Relaxed surfaces of HfNbC2 (R-3m)

Miller indices refer to the conventional cell with roughly a = 3.2 Å, c = 15.8 Å. A slab's termination, or an adsorbate's site, needn't be the most stable one. Unless it was free, the lattice is the bulk crystal's, which may come from another functional.

A (10-14) slab with N added as an adsorbate (C16Hf8NNb8), relaxed in RPBE with the first 16 atoms held:
33
Lattice="6.4766 0 0 0 6.4908 0 0 0 21.9245" pbc="T T F"
C 0 3.325 6.239
C 3.238 3.325 6.239
Hf 1.619 1.645 6.335
Hf 4.857 1.645 6.335
C 0 6.473 6.259
C 3.238 6.473 6.259
Nb 1.619 4.904 6.437
Nb 4.857 4.904 6.437
C 1.619 1.615 8.538
C 4.857 1.615 8.538
C 1.619 4.91 8.508
C 4.857 4.91 8.508
Nb 0 0.049 8.615
Nb 3.238 0.049 8.615
Hf 0 3.236 8.603
Hf 3.238 3.236 8.603
Nb 1.619 1.595 10.84
Nb 4.857 1.6 10.791
Hf 1.619 4.905 10.805
Hf 4.857 4.91 10.815
C 3.245 0.028 10.88
C 6.47 0.028 10.88
C 0.002 3.232 10.896
C 3.236 3.232 10.896
Nb 3.282 3.188 12.961
Nb 6.433 3.187 12.961
Hf 3.271 0.014 13.131
Hf 6.443 0.014 13.131
C 1.619 1.736 13.092
C 4.857 1.661 13.175
C 4.857 4.811 13.187
C 1.619 4.756 13.447
N 1.619 5.719 14.365

A (10-14) slab with N added as an adsorbate (C16Hf8NNb8), relaxed in RPBE with the first 16 atoms held:
33
Lattice="6.4766 0 0 0 6.4908 0 0 0 21.9245" pbc="T T F"
C 0 3.325 6.239
C 3.238 3.325 6.239
Hf 1.619 1.645 6.335
Hf 4.857 1.645 6.335
C 0 6.473 6.259
C 3.238 6.473 6.259
Nb 1.619 4.904 6.437
Nb 4.857 4.904 6.437
C 1.619 1.615 8.538
C 4.857 1.615 8.538
C 1.619 4.91 8.508
C 4.857 4.91 8.508
Nb 0 0.049 8.615
Nb 3.238 0.049 8.615
Hf 0 3.236 8.603
Hf 3.238 3.236 8.603
Nb 1.605 1.607 10.794
Nb 4.878 1.605 10.802
Hf 1.604 4.893 10.832
Hf 4.868 4.891 10.826
C 3.244 0.024 10.868
C 6.47 0.036 10.882
C 3.238 3.228 10.899
C 6.468 3.213 10.903
Nb 0.001 3.187 13.043
Nb 3.16 3.209 12.962
Hf 0.004 0.037 13.128
Hf 3.201 0.044 13.054
C 1.705 4.803 13.135
C 1.6 1.667 13.18
C 4.857 1.661 13.168
C 4.801 4.825 13.346
N 5.752 4.779 14.298

A (10-14) slab with N added as an adsorbate (C16Hf8NNb8), relaxed in RPBE with the first 16 atoms held:
33
Lattice="6.4766 0 0 0 6.4908 0 0 0 21.9245" pbc="T T F"
C 0 3.325 6.239
C 3.238 3.325 6.239
Hf 1.619 1.645 6.335
Hf 4.857 1.645 6.335
C 0 6.473 6.259
C 3.238 6.473 6.259
Nb 1.619 4.904 6.437
Nb 4.857 4.904 6.437
C 1.619 1.615 8.538
C 4.857 1.615 8.538
C 1.619 4.91 8.508
C 4.857 4.91 8.508
Nb 0 0.049 8.615
Nb 3.238 0.049 8.615
Hf 0 3.236 8.603
Hf 3.238 3.236 8.603
Nb 4.857 1.619 10.787
Hf 1.619 4.881 10.818
Hf 4.857 4.895 10.807
C 0.004 0.032 10.863
C 3.234 0.032 10.863
Nb 1.619 1.625 10.851
C 3.25 3.236 10.9
C 6.465 3.236 10.9
Nb 3.304 3.236 13.027
Nb 6.41 3.236 13.027
Hf 3.269 0.061 13.051
Hf 6.445 0.061 13.051
C 1.619 1.601 13.103
C 4.857 1.7 13.17
C 4.857 4.823 13.196
C 1.619 4.885 13.338
N 1.619 3.919 14.264
